Relaxed surfaces of SnNbO4 (Cm)

Miller indices refer to the conventional cell with roughly a = 13.3 Å, b = 3.9 Å, c = 6.4 Å, beta = 92.3°. A slab's termination, or an adsorbate's site, needn't be the most stable one. Unless it was free, the lattice is the bulk crystal's, which may come from another functional.

A (010) slab (12 Nb, 48 O and 12 Sn atoms), relaxed in r2SCAN with the first 24 atoms held:
72
Lattice="6.2767 0 0 -0.6398 13.204 0 0 0 24.359" pbc="T T F"
Sn 6.249 0.032 11.222
O 5.051 1.831 11.222
Nb 3.021 1.891 11.222
O 1.244 2.523 11.222
O 3.619 3.725 11.222
Nb 5.893 3.738 11.222
O 1.044 5.046 11.222
Sn 2.924 5.655 11.222
O 4.946 5.86 11.222
O 2.61 7.925 11.222
O 5.317 10.539 11.222
O 2.593 12.924 11.222
O 2.93 1.323 13.137
O 5.636 3.937 13.137
O 2.913 6.322 13.137
Sn 5.929 6.634 13.137
O 4.731 8.433 13.137
Nb 2.701 8.493 13.137
O 0.925 9.125 13.137
O 3.299 10.327 13.137
Nb 5.573 10.34 13.137
O 0.724 11.648 13.137
Sn 2.604 12.257 13.137
O 4.626 12.462 13.137
O 1.847 1.933 6.425
O 4.991 2.479 6.651
O 4.406 5.599 6.703
O 0.844 4.869 6.882
Sn 5.273 12.713 7.24
Nb 3.216 1.896 7.449
Nb 5.433 4.146 7.379
O 3.105 13.114 7.391
Sn 2.563 5.651 7.487
O 2.358 7.707 7.511
O 5.126 10.622 7.478
O 3.271 3.773 8.052
O 0.736 11.659 9.089
O 5.711 3.879 9.21
Nb 2.618 8.466 9.237
Nb 5.532 10.333 9.243
O 2.813 1.286 9.344
O 2.948 6.282 9.345
O 4.649 8.429 9.348
O 3.198 10.315 9.287
Sn 2.602 12.287 9.254
Sn 5.847 6.797 9.434
O 0.788 8.994 9.426
O 4.651 12.451 9.388
Sn 6.166 0.195 14.925
O 1.108 2.392 14.933
O 4.969 1.827 15.011
O 4.971 5.849 14.971
O 2.494 7.888 15.015
O 2.628 12.884 15.014
Nb 2.938 1.864 15.122
O 3.517 3.713 15.072
Nb 5.852 3.731 15.116
Sn 2.922 5.685 15.105
O 5.392 10.481 15.149
O 1.056 5.057 15.269
O 2.951 10.375 16.307
O 2.678 1.105 16.848
O 5.446 4.02 16.881
Nb 2.896 8.498 16.91
Sn 2.243 12.253 16.872
O 3.425 6.512 16.968
Nb 5.113 10.748 16.98
Sn 5.593 6.111 17.119
O 0.524 11.471 17.477
O 4.671 9.081 17.708
O 4.086 12.201 17.656
O 1.528 8.535 17.934

A (001) slab (4 Nb, 16 O and 4 Sn atoms), relaxed in r2SCAN with the first 9 atoms held:
24
Lattice="3.8316 0 0 1.9158 6.6097 0 0 0 27.2409" pbc="T T F"
O 3.832 2.95 11.845
Nb 1.916 3.161 12.092
Sn 3.832 0.27 12.268
O 1.916 1.924 13.582
O 1.916 4.453 13.659
O 3.832 5.734 15.285
Nb 1.916 5.171 15.403
O 3.832 0.74 15.51
Sn 1.916 1.407 15.489
O 1.916 4.303 7.316
O 3.832 0.579 8.787
Nb 1.916 4.867 8.924
O 3.832 5.554 9.024
Sn 1.916 1.051 9.249
O 1.916 3.012 9.638
O 1.916 0.967 11.229
O 1.916 4.968 11.182
O 1.916 3.368 15.989
O 1.916 5.333 17.481
O 1.916 1.233 17.616
O 3.832 2.967 18.108
Nb 1.916 3.502 18.278
Sn 3.832 0.612 18.659
O 1.916 3.875 19.946

A (401) slab (8 Nb, 32 O and 8 Sn atoms), relaxed in r2SCAN with the first 20 atoms held:
48
Lattice="3.8316 0 0 1.9158 14.4675 0 0 0 25.8779" pbc="T T F"
Sn 1.916 2.248 11.033
O 3.832 11.126 10.966
Nb 3.832 12.995 11.214
Nb 3.832 9.123 11.304
O 1.916 8.804 11.363
Sn 3.832 5.607 11.654
O 1.916 0.362 12.087
O 1.916 5.292 12.244
O 3.832 7.312 12.759
O 3.832 9.797 13.119
O 3.832 12.691 13.119
O 3.832 4.292 13.531
O 1.916 2.244 13.83
Sn 1.916 7.834 13.897
Nb 1.916 4.113 14.078
Nb 1.916 0.24 14.168
O 1.916 14.389 14.228
Sn 3.832 11.192 14.519
O 1.916 5.947 14.952
O 1.916 10.877 15.108
O 1.916 13.256 7.242
O 3.832 2.054 7.388
Sn 3.832 12.24 7.646
O 3.832 5.474 7.883
O 1.916 7.594 7.877
Nb 3.832 7.491 8.423
Sn 3.832 0.396 8.468
Nb 3.832 3.706 8.507
O 1.916 3.375 8.722
O 3.832 14.008 8.961
O 3.832 9.2 9.203
O 3.832 1.566 10.052
O 3.832 7.027 10.236
O 3.832 4.156 10.364
O 1.916 13.151 10.717
O 3.832 13.002 15.561
O 1.916 3.784 15.935
O 1.916 0.89 16.121
O 3.832 9.677 16.153
Sn 1.916 13.813 16.712
Nb 1.916 9.501 16.812
O 3.832 5.763 16.862
Nb 1.916 5.729 17.011
O 1.916 7.667 17.366
Sn 1.916 2.5 17.479
O 3.832 1.907 17.854
O 1.916 10.5 18.195
O 1.916 4.356 18.33

A (20-1) slab (12 Nb, 48 O and 12 Sn atoms), relaxed in r2SCAN with the first 26 atoms held:
72
Lattice="7.6632 0 0 1.9158 8.8922 0 0 0 28.7605" pbc="T T F"
O 1.916 1.98 12.05
O 5.747 1.98 12.05
O 3.832 5.916 12.563
O 7.663 5.916 12.563
Sn 1.916 4.682 12.775
Sn 5.747 4.682 12.775
O 3.832 8.39 13.009
O 7.663 8.39 13.009
Nb 1.916 1.26 13.793
Nb 5.747 1.26 13.793
O 3.832 1.742 14.106
O 7.663 1.742 14.106
O 1.916 6.881 14.364
O 5.747 6.881 14.364
Nb 3.832 6.857 14.688
Nb 7.663 6.857 14.688
O 3.832 4.929 14.872
O 7.663 4.929 14.872
O 3.832 8.836 15.34
O 7.663 8.836 15.34
O 1.916 2.729 15.405
O 5.747 2.729 15.405
Sn 3.832 3.218 15.86
Sn 7.663 3.218 15.86
O 3.832 6.668 16.71
O 7.663 6.668 16.71
O 5.752 5.122 7.624
O 2.166 6.92 7.874
O 2.189 1.545 7.996
Sn 0.363 0.22 8.092
Sn 3.94 0.485 8.13
O 5.378 2.042 8.191
O 2.068 3.961 8.397
Nb 1.971 5.629 9.129
Nb 5.769 5.557 9.269
O 7.685 6.033 9.542
O 3.909 6.057 9.606
O 7.745 2.339 9.749
Nb 2.045 2.421 9.839
O 1.553 0.151 9.939
O 6.079 0.165 10.036
Nb 5.882 2.094 9.957
O 3.797 1.771 10.114
O 5.709 4.075 10.495
O 2.115 4.171 10.768
O 5.775 7.237 10.767
O 1.931 6.843 10.971
Sn 3.812 7.507 11.146
Sn 7.716 7.448 11.162
O 7.643 1.682 17.105
O 3.837 1.279 17.285
Sn 1.77 0.45 17.375
Sn 5.871 0.434 17.385
O 3.81 4.095 17.591
O 7.69 4.212 17.578
O 1.908 8.499 18.102
Nb 3.86 5.865 18.385
Nb 7.675 5.93 18.408
O 1.903 2.244 18.656
O 5.752 2.25 18.698
O 5.721 5.872 18.78
O 1.925 5.997 18.85
O 7.278 8.025 19.022
O 4.137 8.035 19.092
Nb 3.818 2.632 19.228
Nb 7.653 2.755 19.207
O 3.808 4.259 20.009
O 7.657 4.37 20.015
Sn 2.032 8.227 20.208
O 3.813 1.306 20.483
O 7.721 1.439 20.469
Sn 5.76 8.115 20.53

A (10-1) slab (24 Nb, 96 O and 24 Sn atoms), relaxed in r2SCAN with the first 51 atoms held:
144
Lattice="11.4948 0 0 0 14.3569 0 0 0 26.0428" pbc="T T F"
O 1.916 1.1 11.391
O 5.747 1.1 11.391
O 9.579 1.1 11.391
O 0 6.842 11.39
O 3.832 6.842 11.39
O 7.663 6.842 11.39
Nb 1.916 3.021 11.56
Nb 5.747 3.021 11.56
Nb 9.579 3.021 11.56
O 0 3.579 11.7
O 3.832 3.579 11.7
O 7.663 3.579 11.7
O 1.916 12.972 11.772
O 5.747 12.972 11.772
O 9.579 12.972 11.772
Sn 0 11.874 12.373
Sn 3.832 11.874 12.373
Sn 7.663 11.874 12.373
O 1.916 4.934 12.608
O 5.747 4.934 12.608
O 9.579 4.934 12.608
O 0 9.083 12.565
O 3.832 9.083 12.565
O 7.663 9.083 12.565
Sn 0 5.544 12.88
Sn 3.832 5.544 12.88
Sn 7.663 5.544 12.88
O 0 0.113 13.163
O 3.832 0.113 13.163
O 7.663 0.113 13.163
Nb 1.916 0.195 13.476
Nb 5.747 0.195 13.476
Nb 9.579 0.195 13.476
O 1.916 2.279 13.451
O 5.747 2.279 13.451
O 9.579 2.279 13.451
O 0 7.046 14.277
O 3.832 7.046 14.277
O 7.663 7.046 14.277
O 1.916 12.788 14.277
O 5.747 12.788 14.277
O 9.579 12.788 14.277
Nb 0 8.967 14.447
Nb 3.832 8.967 14.447
Nb 7.663 8.967 14.447
O 1.916 9.526 14.587
O 5.747 9.526 14.587
O 9.579 9.526 14.587
O 0 4.562 14.659
O 3.832 4.562 14.659
O 7.663 4.562 14.659
O 7.554 2.819 7.296
O 3.697 2.908 7.284
O 11.385 2.886 7.271
O 3.8 10.595 7.303
Sn 5.802 6.922 7.438
O 11.476 10.524 7.362
Sn 9.421 6.924 7.481
O 7.635 10.46 7.459
O 5.675 4.856 7.71
O 9.418 4.856 7.722
O 1.746 4.918 7.844
Sn 1.761 7.028 7.829
Nb 1.906 3.027 7.859
Nb 5.754 2.98 7.852
Nb 9.584 2.979 7.853
O 5.613 1.136 8.458
O 9.524 1.135 8.46
O 1.811 1.179 8.465
O 1.883 12.295 8.642
O 11.185 7.409 8.711
O 4.178 7.481 8.725
Nb -0.001 11.558 8.729
Nb 3.781 11.57 8.71
O 5.711 12.229 8.731
O 9.571 12.231 8.721
O 7.621 7.491 8.764
Nb 7.641 11.573 8.765
O 7.635 13.571 9.709
O 1.986 3.331 9.783
O 5.807 3.323 9.767
O 9.642 3.325 9.768
O 3.793 13.528 9.75
O 11.474 13.526 9.765
O 1.895 8.294 9.851
Sn 1.885 14.099 9.854
Sn 5.711 14.079 9.866
Sn 9.559 14.077 9.87
O 3.665 10.454 10.211
O 9.566 8.717 10.326
O 0.13 10.473 10.254
Nb 3.857 8.359 10.355
Nb 11.422 8.371 10.381
O 5.753 8.752 10.399
O 7.668 10.598 10.354
Nb 7.625 8.417 10.463
Sn 1.944 3.643 15.02
Sn 5.969 3.328 15.244
O 1.369 0.783 15.31
Sn 9.357 3.289 15.285
O 6.136 0.858 15.364
O 9.496 0.875 15.378
O 0.01 10.84 15.474
O 3.836 10.884 15.517
O 7.672 10.865 15.61
Sn 1.915 11.459 15.826
Sn 9.61 11.483 15.834
O 1.905 5.672 15.856
Sn 5.75 11.512 15.87
O 5.773 5.471 16.049
O 9.564 5.509 16.002
O 3.684 14.272 15.989
Nb 11.457 6.116 16.236
Nb 3.861 6.117 16.294
Nb 7.66 6.141 16.358
O 4.591 2.707 16.496
O 7.645 2.97 16.458
O 11.434 8.011 16.517
O 3.893 8.053 16.484
O 7.657 8.096 16.457
O 10.423 2.772 16.886
O 1.851 2.934 16.872
Nb 2.018 0.37 17.02
Nb 5.198 0.422 16.95
O 9.979 13.05 17.045
Nb 10.075 0.526 17.178
O 1.732 12.917 17.2
O 5.862 13.064 17.188
O 1.911 10.142 17.415
O 5.703 10.223 17.461
O 9.631 10.234 17.455
O 0.115 5.415 17.877
O 0.317 0.775 17.96
O 3.702 5.654 17.958
O 7.693 5.89 18.061
Sn 7.66 9.428 18.139
O 3.426 0.938 18.23
Sn 0.009 9.409 18.199
Sn 3.828 9.362 18.182
O 8.802 0.925 18.396
O 5.933 1.537 18.425
Sn 0.369 3.309 18.36
Sn 7.683 2.672 18.605
Sn 4.133 2.922 18.552

A (100) slab (16 Nb, 64 O and 16 Sn atoms), relaxed in r2SCAN with the first 32 atoms held:
96
Lattice="6.2767 0 0 0 15.3263 0 0 0 27.984" pbc="T T F"
O 1.044 0 12.404
O 1.044 3.832 12.404
O 1.044 7.663 12.404
O 1.044 11.495 12.404
Sn 2.924 0 13.013
Sn 2.924 3.832 13.013
Sn 2.924 7.663 13.013
Sn 2.924 11.495 13.013
O 4.946 0 13.218
O 4.946 3.832 13.218
O 4.946 7.663 13.218
O 4.946 11.495 13.218
O 2.913 1.916 13.68
O 2.913 5.747 13.68
O 2.913 9.579 13.68
O 2.913 13.411 13.68
Sn 5.929 1.916 13.992
Sn 5.929 5.747 13.992
Sn 5.929 9.579 13.992
Sn 5.929 13.411 13.992
O 2.61 0 15.283
O 2.61 3.832 15.283
O 2.61 7.663 15.283
O 2.61 11.495 15.283
O 4.731 1.916 15.791
O 4.731 5.747 15.791
O 4.731 9.579 15.791
O 4.731 13.411 15.791
Nb 2.701 1.916 15.851
Nb 2.701 5.747 15.851
Nb 2.701 9.579 15.851
Nb 2.701 13.411 15.851
O 2.664 14.32 7.936
Sn 0.471 13.97 8.198
O 2.934 2 8.631
O 2.994 5.671 8.596
O 2.944 9.335 8.568
O 5.038 3.768 9.099
O 5.04 7.645 9.077
Nb 3.141 0.219 9.2
O 5.049 15.251 9.152
Nb 3.207 3.859 9.27
Nb 3.228 7.452 9.264
O 4.682 11.753 9.266
Nb 3.04 10.972 9.429
O 1.265 11.874 9.625
O 1.242 3.828 9.808
O 1.25 7.612 9.792
O 1.154 15.129 9.832
Nb 6.058 3.869 10.924
Nb 6.084 7.649 10.909
O 5.791 9.667 11.016
Nb 6.124 11.543 10.966
O 3.611 0.001 11.104
Nb 5.859 0.037 11.13
O 3.593 3.891 11.086
O 3.589 7.482 11.079
O 5.679 1.899 11.22
O 5.742 5.751 11.17
O 3.183 10.605 11.171
O 5.58 13.348 11.283
O 0.97 2.011 16.615
O 0.968 5.651 16.622
O 0.982 9.568 16.562
O 0.988 13.422 16.566
O 5.423 0.04 17.644
O 3.351 1.919 17.668
Nb 5.554 1.865 17.705
O 3.352 5.741 17.669
Nb 5.555 5.795 17.701
O 5.421 7.622 17.656
O 3.367 9.725 17.668
O 3.364 13.273 17.667
Nb 5.542 9.602 17.764
O 5.605 11.497 17.825
Nb 5.543 13.387 17.77
O 5.48 3.831 18.219
O 0.805 9.253 19.107
O 0.803 13.745 19.106
O 0.745 1.607 19.228
O 0.742 6.051 19.237
Sn 2.682 1.777 19.578
Sn 2.68 5.884 19.577
O 4.75 9.353 19.616
Sn 2.74 9.613 19.596
Sn 2.737 13.379 19.598
O 4.748 13.645 19.615
O 4.687 1.741 19.727
O 4.683 5.912 19.733
O 2.955 3.827 20.133
O 2.569 11.496 20.226
Sn 5.182 3.834 20.431
O 2.481 7.738 20.442
O 2.481 15.253 20.447
Sn 0.006 7.819 20.533
Sn 0 15.179 20.535
